Relaxed point defects in Hf3O3N2 (Cmcm)

Each is one defect in a periodic cell, named by the atoms that it adds and removes. Nearby atoms may have rearranged, and its site needn't be the most stable one. Unless it was free, the lattice is the bulk crystal's, which may come from another functional.

C in place of one N atom (CHf30N19O30, charge +1, atomic moments summing to 1.3 μB), loosely relaxed in r2SCAN:
80
Lattice="0 -10.5097 0 0 0 10.5352 -10.0787 -5.2548 0" pbc="T T T"
Hf -3.999 -12.019 0.597
Hf -7.895 -11.947 0.569
Hf -6.075 -6.757 0.591
Hf -2.156 -6.749 0.59
Hf -0.003 -1.502 0.601
N -5.988 -12.628 0.835
C -10.044 -12.437 0.809
N -4.073 -7.364 0.828
N -8.074 -7.332 0.826
N -2.004 -2.095 0.831
O -10.069 -15.245 1.17
O -4.033 -10.052 1.204
O -8.024 -10.018 1.204
O -6.044 -4.796 1.207
O -2.025 -4.794 1.212
O -8.063 -13.134 2.619
Hf -8.064 -8.482 2.633
Hf -4.046 -8.514 2.64
O -6.05 -7.861 2.627
O -2.015 -7.869 2.61
Hf -6.042 -3.257 2.639
Hf -2.017 -3.241 2.637
O -4.022 -2.613 2.638
O 0.001 -2.591 2.624
Hf -0.002 -8.53 2.69
O -8.061 -10.05 4.035
O -4.029 -10.057 4.041
O -0.007 -10.052 4.032
O -6.042 -4.801 4.046
O -2.013 -4.8 4.041
N -6.051 -12.61 4.428
N -4.03 -7.359 4.425
N -0.003 -7.358 4.426
N -8.063 -7.349 4.432
N -2.015 -2.1 4.434
Hf -8.057 -12.021 4.652
Hf -4.033 -12.029 4.659
Hf -6.045 -6.77 4.66
Hf -2.026 -6.766 4.657
Hf -0.002 -1.527 4.663
Hf -8.057 -9 5.857
Hf -4.034 -9.004 5.866
Hf -0.003 -8.994 5.877
Hf -6.048 -3.745 5.865
Hf -2.023 -3.744 5.862
N -8.066 -13.665 6.096
N -6.047 -8.415 6.094
N -2.017 -8.412 6.095
N -4.036 -3.161 6.095
N 0.001 -3.162 6.088
O -8.078 -10.97 6.474
O -4.036 -10.971 6.479
O -6.047 -5.715 6.478
O -2.018 -5.715 6.477
O -0.002 -0.458 6.471
O -6.056 -13.162 7.906
Hf -8.058 -12.512 7.881
Hf -4.03 -12.526 7.89
O -8.064 -7.896 7.891
O -4.03 -7.907 7.898
O -0.004 -7.9 7.888
Hf -6.046 -7.263 7.886
Hf -2.027 -7.258 7.884
O -2.018 -2.65 7.889
Hf -0.003 -2.027 7.874
O -4.017 -10.968 9.307
O -7.987 -10.937 9.293
O -6.075 -5.707 9.306
O -2.069 -5.707 9.307
O -0.018 -0.456 9.283
N -8.086 -13.636 9.722
N -6.048 -8.402 9.693
N -2.01 -8.401 9.709
N -4.028 -3.16 9.694
N -0.001 -3.138 9.697
Hf -0.013 -9.049 9.845
Hf -8.06 -8.964 9.912
Hf -4.05 -9.007 9.912
Hf -6.033 -3.746 9.92
Hf -2.016 -3.736 9.924

C in place of one N atom (CHf30N19O30, charge +3), loosely relaxed in r2SCAN:
80
Lattice="0 -10.5097 0 0 0 10.5352 -10.0787 -5.2548 0" pbc="T T T"
C -0.403 -7.487 0.454
Hf -7.971 -12.069 0.594
Hf -4.013 -11.982 0.609
Hf -10.074 -6.801 0.633
Hf -6.135 -6.746 0.64
N -6.045 -12.583 0.828
N -8.079 -7.407 0.841
N -4.129 -7.387 0.812
Hf -2.325 -6.51 0.769
N -2.014 -2.034 0.845
O -9.927 -15.308 1.154
O -8.119 -10.111 1.229
O -4.074 -10.036 1.236
O -5.996 -4.791 1.219
O -2.101 -4.639 1.268
O -8.168 -13.115 2.507
O -2.038 -7.82 2.611
Hf -6.048 -3.236 2.641
O -4.055 -2.566 2.642
Hf -0.049 -8.59 2.692
Hf -8.069 -8.526 2.661
Hf -4.073 -8.521 2.671
O -6.058 -7.863 2.651
O -10.075 -7.838 2.653
Hf -2.03 -3.146 2.678
O -0.044 -10.057 4.026
O -6.05 -4.793 4.043
O -8.053 -10.057 4.057
O -4.018 -10.032 4.075
O -2.035 -4.775 4.06
N -6.09 -12.606 4.408
N -0.015 -7.387 4.406
N -4.015 -7.341 4.441
N -8.041 -7.365 4.454
N -2.024 -2.053 4.474
Hf -8.084 -12.015 4.654
Hf -4.062 -12.013 4.67
Hf -10.057 -6.788 4.684
Hf -6.035 -6.755 4.677
Hf -2.016 -6.747 4.66
Hf -8.032 -8.993 5.876
Hf -3.997 -8.995 5.882
Hf -0.002 -9.001 5.89
Hf -6.051 -3.744 5.864
Hf -2.032 -3.705 5.858
N -8.075 -13.671 6.088
N -10.065 -8.439 6.074
N -5.99 -8.4 6.146
N -4.045 -3.138 6.087
N -2.007 -8.349 6.159
O -8.054 -10.974 6.471
O -4.038 -10.949 6.487
O -10.065 -5.719 6.485
O -6.04 -5.709 6.507
O -1.956 -5.691 6.527
O -10.054 -13.211 7.908
O -6.027 -13.135 7.876
Hf -8.005 -12.501 7.852
Hf -4.027 -12.485 7.882
O -8.047 -7.916 7.895
Hf -10.068 -7.336 7.869
Hf -6.065 -7.261 7.902
Hf -1.943 -7.135 7.876
O -2.02 -2.654 7.889
O -3.889 -7.916 8.12
O -8.122 -11.011 9.323
O -3.981 -10.918 9.318
O -10.045 -5.834 9.279
O -6.087 -5.738 9.343
O -2.24 -5.664 9.386
N -7.938 -13.678 9.676
N -6.106 -8.471 9.706
N -0.018 -3.194 9.703
N -4.027 -3.088 9.701
Hf -9.754 -14.466 9.768
Hf -4.235 -8.991 9.947
Hf -5.958 -3.767 9.919
Hf -2.04 -3.673 9.91
Hf -8.126 -9.054 9.956
N -1.319 -7.994 10.156

C in place of one N atom (CHf30N19O30, atomic moments summing to 0.6 μB), loosely relaxed in r2SCAN:
80
Lattice="0 -10.5097 0 0 0 10.5352 -10.0787 -5.2548 0" pbc="T T T"
Hf -7.981 -12.014 0.586
Hf -4.012 -12.031 0.6
Hf -6.061 -6.775 0.601
Hf -2.09 -6.765 0.592
Hf -10.076 -6.736 0.594
N -6.012 -12.636 0.836
C -10.074 -12.525 0.822
N -4.059 -7.38 0.835
N -8.071 -7.343 0.833
N -2.002 -2.091 0.834
O -10.068 -15.239 1.185
O -4.031 -10.066 1.218
O -8.036 -10.047 1.211
O -6.035 -4.811 1.217
O -2.029 -4.795 1.213
Hf -8.068 -8.496 2.633
Hf -4.04 -8.517 2.643
O -10.076 -7.856 2.631
O -6.055 -7.869 2.636
Hf -6.038 -3.261 2.642
Hf -2.008 -3.243 2.634
O -4.017 -2.614 2.637
Hf -10.077 -13.727 2.662
O -8.033 -13.15 2.661
O -2.041 -7.893 2.658
O -8.059 -10.058 4.042
O -2.01 -4.804 4.043
O -10.076 -15.31 4.054
O -4.038 -10.062 4.052
O -6.028 -4.807 4.053
N -10.077 -12.6 4.444
N -6.034 -12.615 4.44
N -8.064 -7.357 4.434
N -4.041 -7.361 4.44
N -2.009 -2.102 4.434
Hf -8.048 -12.032 4.661
Hf -4.023 -12.031 4.667
Hf -10.076 -6.77 4.668
Hf -6.05 -6.775 4.668
Hf -2.026 -6.777 4.663
Hf -10.077 -14.252 5.868
Hf -8.064 -9.005 5.864
Hf -4.035 -9.002 5.872
Hf -6.038 -3.747 5.872
Hf -2.009 -3.75 5.864
N -8.057 -13.674 6.099
N -10.075 -8.419 6.099
N -6.051 -8.422 6.1
N -2.016 -8.419 6.1
N -4.022 -3.167 6.1
O -8.056 -10.973 6.48
O -4.024 -10.974 6.487
O -6.055 -5.719 6.487
O -2.024 -5.718 6.48
O 0 -0.459 6.487
O -6.032 -13.157 7.891
O -10.076 -13.147 7.893
Hf -8.042 -12.525 7.894
Hf -4.019 -12.529 7.897
O -8.066 -7.905 7.898
O -4.041 -7.903 7.891
Hf -10.075 -7.273 7.894
Hf -6.051 -7.275 7.898
Hf -2.029 -7.27 7.897
O -2.008 -2.651 7.897
O -8.023 -10.961 9.306
O -4.034 -10.978 9.315
O -6.046 -5.723 9.315
O -2.053 -5.708 9.307
O -0.001 -0.455 9.3
N -8.037 -13.677 9.682
N -10.076 -8.399 9.708
N -6.054 -8.418 9.697
N -2.035 -8.425 9.682
N -4.018 -3.163 9.697
Hf -10.075 -14.235 9.862
Hf -8.063 -8.993 9.931
Hf -4.041 -9.011 9.93
Hf -6.031 -3.757 9.929
Hf -2.009 -3.742 9.931

C in place of one N atom (CHf30N19O30, charge +2, atomic moments summing to 0.6 μB), loosely relaxed in r2SCAN:
80
Lattice="0 -10.5097 0 0 0 10.5352 -10.0787 -5.2548 0" pbc="T T T"
C -0.346 -7.481 0.471
Hf -8.042 -12.066 0.558
Hf -4.029 -11.985 0.612
Hf -6.123 -6.746 0.639
Hf -0.003 -1.547 0.629
N -6.068 -12.586 0.821
N -8.076 -7.405 0.834
N -4.121 -7.373 0.831
Hf -2.275 -6.546 0.774
N -2.023 -2.038 0.852
O -9.904 -15.34 1.163
O -8.129 -10.107 1.218
O -6.01 -4.787 1.222
O -4.082 -10.035 1.252
O -2.048 -4.657 1.271
O -8.171 -13.099 2.512
Hf -0.071 -8.557 2.616
O -2.067 -7.81 2.641
Hf -6.067 -3.221 2.628
O -4.059 -2.573 2.638
O 0.001 -2.592 2.65
Hf -8.072 -8.523 2.654
Hf -4.072 -8.51 2.684
O -6.062 -7.859 2.658
Hf -2.034 -3.159 2.675
O -0.073 -10.056 4.006
O -6.054 -4.794 4.041
O -8.046 -10.052 4.051
O -4.01 -10.029 4.087
O -2.044 -4.78 4.075
N -6.084 -12.599 4.403
N -0.021 -7.38 4.391
N -8.046 -7.363 4.451
N -4.023 -7.34 4.466
N -2.023 -2.06 4.471
Hf -8.093 -12.021 4.638
Hf -4.057 -12.014 4.672
Hf -10.064 -6.773 4.674
Hf -6.037 -6.755 4.687
Hf -2.012 -6.753 4.695
Hf -8.034 -8.993 5.873
Hf -3.989 -8.989 5.898
Hf -0.003 -8.999 5.857
Hf -6.047 -3.742 5.852
Hf -2.023 -3.719 5.87
N -8.066 -13.673 6.064
N -10.063 -8.437 6.078
N -4.039 -3.138 6.089
N -5.995 -8.405 6.154
N -2.001 -8.357 6.176
O -8.069 -10.976 6.457
O -4.038 -10.952 6.493
O -10.052 -5.718 6.479
O -6.034 -5.707 6.51
O -1.919 -5.696 6.556
Hf -8.007 -12.511 7.841
O -10.023 -13.221 7.876
O -6.024 -13.136 7.867
Hf -4.026 -12.488 7.887
O -8.04 -7.905 7.905
Hf -10.067 -7.331 7.872
Hf -6.047 -7.267 7.913
O -2.02 -2.653 7.893
Hf -1.908 -7.158 7.953
O -3.886 -7.92 8.116
O -8.069 -10.998 9.296
O -3.979 -10.915 9.327
O -6.081 -5.737 9.345
O -0.036 -0.576 9.281
O -2.27 -5.646 9.383
N -7.952 -13.69 9.654
N -6.078 -8.466 9.716
N -0.013 -3.201 9.696
N -4.031 -3.088 9.705
Hf -9.797 -14.446 9.771
Hf -8.111 -9.047 9.95
Hf -5.976 -3.757 9.926
Hf -2.039 -3.683 9.918
Hf -4.188 -8.979 9.969
N -1.38 -8.015 10.108

C in place of one N atom (CHf60N39O60, charge -1), relaxed in r2SCAN:
160
Lattice="8.063 10.5097 0 -8.063 0 -10.5352 -4.0315 10.5097 10.5352" pbc="T T T"
N -2.016 8.409 -9.704
O 0 10.95 -9.3
Hf -8.063 2.039 -7.944
O -6.019 2.627 -7.863
Hf -2.012 7.27 -7.901
O -4.028 7.902 -7.9
O 0.001 7.896 -7.898
O -6.042 5.714 -6.489
O -2.011 5.715 -6.488
O -4.042 10.963 -6.482
O -0.001 10.961 -6.474
N -8.065 3.164 -6.086
N -4.021 3.157 -6.089
N -6.048 8.412 -6.098
N -2.017 8.414 -6.099
Hf -6.05 3.735 -5.879
Hf -2.014 3.742 -5.86
Hf -4.033 8.996 -5.867
Hf -0.001 9.007 -5.867
Hf -2.014 14.247 -5.88
Hf -4.028 1.516 -4.662
Hf -6.047 6.76 -4.671
Hf -2.014 6.766 -4.668
Hf -4.034 12.023 -4.669
Hf -0.001 12.019 -4.682
N -2.013 2.096 -4.43
N -8.064 7.347 -4.437
N -4.032 7.349 -4.434
N 0.001 7.347 -4.431
N -2.02 12.603 -4.439
N 2.016 12.602 -4.439
O -6.049 4.795 -4.051
O -2.014 4.801 -4.052
O -4.034 10.049 -4.047
O -0.002 10.045 -4.04
O 4.031 10.049 -4.046
O -2.021 15.305 -4.05
O -4.042 2.615 -2.642
Hf -2.015 3.242 -2.619
O -10.078 7.863 -2.633
O -6.048 7.862 -2.635
O -2.019 7.868 -2.635
O 2.016 7.867 -2.634
Hf -8.062 8.49 -2.633
Hf -4.033 8.495 -2.635
Hf 0 8.491 -2.632
Hf 4.032 8.496 -2.632
O -4.03 13.12 -2.636
O -0.005 13.121 -2.637
Hf -6.047 13.748 -2.632
Hf -2.015 13.748 -2.642
Hf 2.013 13.747 -2.641
O -6.05 4.795 -1.219
O -2.065 4.81 -1.233
O 2.067 4.808 -1.232
O -8.053 10.04 -1.219
O -0.003 10.047 -1.218
O 4.022 10.046 -1.22
O -4.033 10.051 -1.219
O -6.048 15.302 -1.216
O -2.015 15.302 -1.219
N -2.04 2.09 -0.848
N -8.063 7.345 -0.834
N 0 7.346 -0.828
N -4.038 7.357 -0.833
N 4.037 7.355 -0.833
N -6.037 12.605 -0.837
N -2.017 12.606 -0.836
N 2.004 12.606 -0.841
N -4.031 17.847 -0.834
Hf 0 1.555 -0.569
Hf -6.049 6.762 -0.599
Hf -2.024 6.763 -0.601
Hf 2.025 6.763 -0.6
Hf -8.06 12.018 -0.596
Hf -4.031 12.021 -0.601
Hf -0.002 12.019 -0.605
Hf 4.029 12.022 -0.6
Hf -6.044 17.272 -0.598
Hf -2.019 17.272 -0.6
Hf -2.025 3.757 0.605
Hf 2.027 3.756 0.605
Hf -8.062 8.995 0.601
Hf -4.032 8.999 0.601
Hf -0.001 8.995 0.6
Hf 4.031 9 0.6
Hf -6.045 14.247 0.605
Hf -2.016 14.25 0.6
Hf 2.011 14.246 0.6
Hf -4.032 19.518 0.594
C 0.001 3.215 0.815
N -6.047 8.409 0.835
N -2.018 8.422 0.833
N 2.015 8.419 0.833
N -8.035 13.641 0.84
N 4.003 13.645 0.836
N -4.026 13.662 0.836
N -0.006 13.66 0.834
N -2.014 18.917 0.831
O -2.072 5.737 1.218
O 2.072 5.735 1.218
O -8.062 10.955 1.225
O -4.033 10.968 1.222
O -0.001 10.967 1.219
O 4.034 10.961 1.223
O -6.046 16.222 1.222
O -2.015 16.22 1.221
O 2.015 16.221 1.221
Hf -6.048 7.268 2.636
Hf -2.02 7.271 2.631
Hf 2.021 7.269 2.63
O -4.035 7.904 2.636
O 0 7.894 2.633
Hf -8.061 12.518 2.64
Hf -4.031 12.523 2.642
Hf -0.001 12.521 2.637
Hf 4.03 12.52 2.635
O -6.037 13.153 2.645
O -2.015 13.152 2.637
O 2.005 13.153 2.642
Hf -2.019 17.779 2.635
O 0 18.404 2.636
O 6.019 13.142 2.669
O -2.022 5.716 4.047
O -2.016 16.223 4.047
O -8.05 10.962 4.057
O -4.029 10.97 4.055
O -0.001 10.965 4.051
O 2.014 16.223 4.05
N -6.047 8.412 4.437
N -2.016 8.414 4.438
N -4.027 13.667 4.442
N -0.003 13.664 4.44
N 4.02 13.667 4.443
N -2.015 18.923 4.435
Hf -4.031 9 4.673
Hf 0 8.995 4.667
Hf -2.015 14.252 4.676
Hf 2.013 14.25 4.669
Hf 0 19.506 4.671
Hf -2.02 6.763 5.867
Hf -4.03 12.027 5.882
Hf -0.001 12.021 5.875
Hf -2.015 17.276 5.869
Hf 2.018 17.277 5.871
N -2.012 12.605 6.104
N 2.014 12.605 6.102
N 0.002 17.859 6.102
N 4.031 17.863 6.1
O 0.001 10.047 6.488
O -4.031 10.052 6.489
O -2.013 15.309 6.483
O 2.014 15.307 6.489
O -4.03 13.143 7.89
O 0.01 13.121 7.896
Hf -2.014 13.75 7.917
O 2.016 18.375 7.902
Hf 4.032 19.011 7.913
O -4.032 10.035 9.32
N -1.99 12.597 9.688
